Relaxed surfaces of KLiZn2As2 (P-3m1)

Miller indices refer to the conventional cell with roughly a = 4.2 Å, c = 8.2 Å. A slab's termination, or an adsorbate's site, needn't be the most stable one. Unless it was free, the lattice is the bulk crystal's, which may come from another functional.

A (0001) slab (8 As, 4 K, 4 Li and 8 Zn atoms), relaxed in r2SCAN+rVV10:
24
Lattice="4.1805 0 0 0 7.2409 0 0 0 31.8953" pbc="T T F"
Li 0 0.066 8.096
Zn 0 4.742 9.044
As 2.09 6.044 9.186
Zn 2.09 1.258 9.315
As 0 2.391 9.475
K 2.09 3.675 11.829
K 0 7.177 11.854
As 2.09 1.181 14.18
As 0 4.825 14.247
Zn 0 2.399 14.549
Zn 2.09 6.029 14.829
Li 2.09 3.487 15.886
Li 0 0.133 16.009
Zn 0 4.832 17.066
Zn 2.09 1.221 17.346
As 2.09 6.037 17.648
As 0 2.439 17.715
K 2.09 3.684 20.041
K 0 7.186 20.066
As 2.09 1.229 22.42
Zn 0 2.362 22.58
As 0 4.817 22.709
Zn 2.09 6.119 22.852
Li 2.09 3.555 23.799

A (0001) slab (4 As, 2 K, 2 Li and 4 Zn atoms), relaxed in r2SCAN+rVV10 with the first 4 atoms held:
12
Lattice="4.1805 0 0 -2.0903 3.6204 0 0 0 29.5346" pbc="T T F"
K 0 0 13.587
As 2.09 1.207 15.948
Zn 0 2.414 16.447
Li 0 0 17.671
Zn 0 2.414 7.771
As 2.09 1.207 8.019
Li 0 0 9.511
Zn 2.09 1.207 10.685
As 0 2.414 11.403
Zn 2.09 1.207 18.769
As 0 2.414 19.417
K 0 0 21.612

A (10-11) slab (20 As, 10 K, 10 Li and 20 Zn atoms), relaxed in r2SCAN+rVV10 with the first 30 atoms held:
60
Lattice="8.361 0 0 2.0903 8.9341 0 0 0 32.1092" pbc="T T F"
As 4.181 8.647 12.598
As 8.361 8.647 12.598
K 2.09 6 12.745
K 6.271 6 12.745
As 4.181 3.353 12.891
As 8.361 3.353 12.891
Zn 2.09 2.407 13.792
Zn 6.271 2.407 13.792
Li 4.181 0.799 14.4
Li 8.361 0.799 14.4
Zn 4.181 8.126 15.007
Zn 8.361 8.126 15.007
As 2.09 7.18 15.908
As 6.271 7.18 15.908
K 4.181 4.533 16.055
K 8.361 4.533 16.055
As 2.09 1.886 16.201
As 6.271 1.886 16.201
Zn 4.181 0.94 17.102
Zn 8.361 0.94 17.102
Li 4.181 8.266 17.71
Li 8.361 8.266 17.71
Zn 2.09 6.659 18.317
Zn 6.271 6.659 18.317
As 4.181 5.713 19.218
As 8.361 5.713 19.218
K 2.09 3.066 19.364
K 6.271 3.066 19.364
As 4.181 0.418 19.511
As 8.361 0.418 19.511
Li 8.36 3.502 8.095
Zn 2.152 2.124 8.823
Zn 6.21 2.114 8.823
As 8.367 0.918 9.033
As 4.175 0.881 9.141
K 4.177 7.229 9.077
K 8.367 7.319 9.134
As 2.062 4.543 9.372
As 6.298 4.536 9.368
Zn 4.18 3.759 10.404
Zn 8.36 4.089 10.614
Li 2.031 2.339 11.331
Li 6.33 2.343 11.331
Zn 4.178 0.482 11.549
Zn 8.364 0.466 11.486
Zn 4.178 8.599 20.623
Zn 8.363 8.584 20.561
Li 2.15 6.726 20.778
Li 6.212 6.723 20.778
Zn 4.181 4.976 21.495
Zn 8.361 5.306 21.705
As 2.119 4.523 22.737
As 6.243 4.529 22.741
K 4.175 1.746 22.975
K 8.365 1.836 23.033
As 8.366 8.185 22.968
As 4.174 8.147 23.076
Zn 2.028 6.942 23.287
Zn 6.331 6.951 23.286
Li 4.182 5.564 24.014

A (10-12) slab (20 As, 10 K, 10 Li and 20 Zn atoms), relaxed in r2SCAN+rVV10 with the first 24 atoms held:
60
Lattice="8.361 0 0 0 10.9151 0 0 0 29.1056" pbc="T T F"
As 0 1.143 12.535
As 4.181 1.143 12.535
Zn 2.09 10.884 13.107
Zn 6.271 10.884 13.107
K 2.09 3.71 13.198
K 6.271 3.71 13.198
Li 0 9.168 13.198
Li 4.181 9.168 13.198
Zn 2.09 7.452 13.29
Zn 6.271 7.452 13.29
As 0 6.277 13.861
As 4.181 6.277 13.861
As 2.09 9.656 15.244
As 6.271 9.656 15.244
Zn 0 8.482 15.816
Zn 4.181 8.482 15.816
K 0 1.308 15.907
K 4.181 1.308 15.907
Li 2.09 6.766 15.907
Li 6.271 6.766 15.907
Zn 0 5.05 15.999
Zn 4.181 5.05 15.999
As 2.09 3.875 16.57
As 6.271 3.875 16.57
K 6.251 8.825 7.597
Li 8.357 2.987 8.08
As 8.344 0.19 8.174
Zn 2.109 1.388 8.336
As 4.16 0.146 8.351
Zn 6.214 1.438 8.38
As 2.058 3.497 9.637
As 6.305 3.564 9.643
Zn 4.197 2.337 10.254
Zn 0.019 9.854 10.342
K 4.133 6.061 10.434
Zn 4.158 9.725 10.395
K 0.046 6.138 10.469
Zn 8.349 2.555 10.595
Li 6.254 0.609 10.732
Li 2.109 0.69 10.749
As 6.289 8.682 11.088
As 2.066 8.724 11.155
As 4.201 7.249 18.015
As 8.337 7.208 17.951
Li 0.017 4.323 18.354
Li 4.171 4.401 18.373
Zn 6.258 2.457 18.507
K 6.319 9.794 18.64
Zn 2.068 6.204 18.706
K 2.043 9.872 18.669
Zn 6.293 6.077 18.764
Zn 2.108 2.681 18.852
As 4.216 1.453 19.464
As 8.33 1.522 19.467
Zn 4.125 3.581 20.728
Zn 0.018 3.633 20.769
As 2.07 4.872 20.754
As 6.254 4.831 20.935
Li 6.267 2.035 21.025
K 4.16 7.11 21.504

A (11-20) slab (10 As, 5 K, 5 Li and 10 Zn atoms), relaxed in r2SCAN+rVV10 with the first 6 atoms held:
30
Lattice="7.2409 0 0 0 8.1676 0 0 0 23.921" pbc="T T F"
K 0 0 11.961
As 4.827 2.361 11.961
Zn 2.414 2.86 11.961
Li 0 4.084 11.961
Zn 4.827 5.307 11.961
As 2.414 5.807 11.961
K 0 0 7.529
As 4.957 2.568 7.629
As 2.284 5.6 7.629
Li 0 4.084 7.902
Zn 2.618 3.183 8.022
Zn 4.623 4.984 8.022
K 3.62 0 9.639
As 1.207 2.26 9.842
Zn 6.014 2.689 9.838
Zn 1.227 5.479 9.838
As 6.034 5.907 9.842
Li 3.62 4.084 10.161
Li 3.62 4.084 13.76
As 1.207 2.26 14.079
Zn 6.014 2.689 14.083
Zn 1.227 5.479 14.083
As 6.034 5.907 14.079
K 3.62 0 14.282
Zn 2.618 3.183 15.899
Zn 4.623 4.984 15.899
Li 0 4.084 16.019
As 4.957 2.568 16.292
As 2.284 5.6 16.292
K 0 0 16.392
